Relaxed structures: Fm-3m Ni(100) on P4/nmm WO3(001)

5 cells of Ni(100) on 1 of WO3(001), with [031] along [100]; the film is strained by −3.3% and −3.3% in the plane and +3.7% along its normal. The learned potential PET-MAD placed the film on the substrate, for up to three pairs of terminations. DFT then relaxed up to 6 Å on each side of the interface, with the rest of the substrate held and the rest of the film rigid, and the same atoms of each slab alone.

The interface (Ni35O36W12), relaxed in r2SCAN+rVV10:
83
Lattice="5.3025 0 0 0 5.3025 0 0 0 50.4" pbc="T T F"
O 0 2.65 7.455
W 0.006 2.653 9.14
O 1.351 1.299 9.415
O 3.949 1.298 9.416
O 1.346 4.006 9.405
O 3.942 3.998 9.405
W 2.656 0.001 9.831
O 5.3 2.655 11.463
O 2.653 5.3 11.549
W 0 2.651 13.217
O 1.326 1.326 13.474
O 3.977 1.326 13.474
O 1.326 3.977 13.474
O 3.977 3.977 13.474
W 2.651 0 13.73
O 0 2.651 15.384
O 2.651 0 15.483
W 0 2.651 17.138
O 1.326 1.326 17.394
O 3.977 1.326 17.394
O 1.326 3.977 17.394
O 3.977 3.977 17.394
W 2.651 0 17.651
O 0 2.651 19.305
O 2.651 0 19.404
W 0 2.651 21.058
O 1.326 1.326 21.314
O 3.977 1.326 21.314
O 1.326 3.977 21.314
O 3.977 3.977 21.314
W 2.651 0 21.571
O 0 2.651 23.225
O 2.651 0 23.324
W 0 2.651 24.978
O 1.326 1.326 25.235
O 3.977 1.326 25.235
O 1.326 3.977 25.235
O 3.977 3.977 25.235
W 2.651 0 25.376
O 2.651 0.001 27.242
O 5.301 2.653 27.151
W 0 2.653 28.879
W 2.652 0.002 29.132
O 1.19 1.219 29.219
O 3.867 1.463 29.219
O 1.434 3.844 29.218
O 4.112 4.088 29.22
O 2.651 0.001 31.112
Ni 1.035 0.567 32.179
Ni 3.218 1.618 32.179
Ni 0.001 2.652 32.241
Ni 2.085 3.686 32.179
Ni 4.269 4.737 32.179
Ni 2.652 0.001 33.998
Ni 4.792 1.051 33.962
Ni 1.601 2.141 33.962
Ni 3.703 3.163 33.962
Ni 0.511 4.252 33.962
Ni 1.06 0.528 35.769
Ni 3.179 1.593 35.769
Ni 0.001 2.652 35.764
Ni 2.124 3.711 35.769
Ni 4.244 4.775 35.769
Ni 2.652 0.001 37.564
Ni 4.773 1.061 37.564
Ni 1.591 2.122 37.564
Ni 3.712 3.182 37.564
Ni 0.531 4.242 37.564
Ni 1.061 0.531 39.362
Ni 3.182 1.591 39.362
Ni 0.001 2.652 39.362
Ni 2.122 3.712 39.362
Ni 4.242 4.773 39.362
Ni 2.652 0.001 41.16
Ni 4.773 1.061 41.16
Ni 1.591 2.122 41.16
Ni 3.712 3.182 41.16
Ni 0.531 4.242 41.16
Ni 1.061 0.531 42.958
Ni 3.182 1.591 42.958
Ni 0.001 2.652 42.958
Ni 2.122 3.712 42.958
Ni 4.242 4.773 42.958

The strained slab of Fm-3m Ni(100) alone (Ni35), relaxed in r2SCAN+rVV10:
35
Lattice="5.3025 0 0 0 5.3025 0 0 0 24" pbc="T T F"
Ni 1.061 0.531 6.646
Ni 3.182 1.591 6.646
Ni 0.001 2.652 6.646
Ni 2.122 3.712 6.646
Ni 4.243 4.773 6.646
Ni 2.652 0 8.393
Ni 4.773 1.061 8.393
Ni 1.591 2.121 8.393
Ni 3.712 3.182 8.393
Ni 0.531 4.242 8.393
Ni 1.061 0.531 10.201
Ni 3.182 1.591 10.201
Ni 0.001 2.652 10.201
Ni 2.122 3.712 10.201
Ni 4.243 4.773 10.201
Ni 2.652 0 12
Ni 4.773 1.061 12
Ni 1.591 2.121 12
Ni 3.712 3.182 12
Ni 0.531 4.242 12
Ni 1.061 0.531 13.798
Ni 3.182 1.591 13.798
Ni 0.001 2.652 13.798
Ni 2.122 3.712 13.798
Ni 4.243 4.773 13.798
Ni 2.652 0 15.596
Ni 4.773 1.061 15.596
Ni 1.591 2.121 15.596
Ni 3.712 3.182 15.596
Ni 0.531 4.242 15.596
Ni 1.061 0.531 17.394
Ni 3.182 1.591 17.394
Ni 0.001 2.652 17.394
Ni 2.122 3.712 17.394
Ni 4.243 4.773 17.394
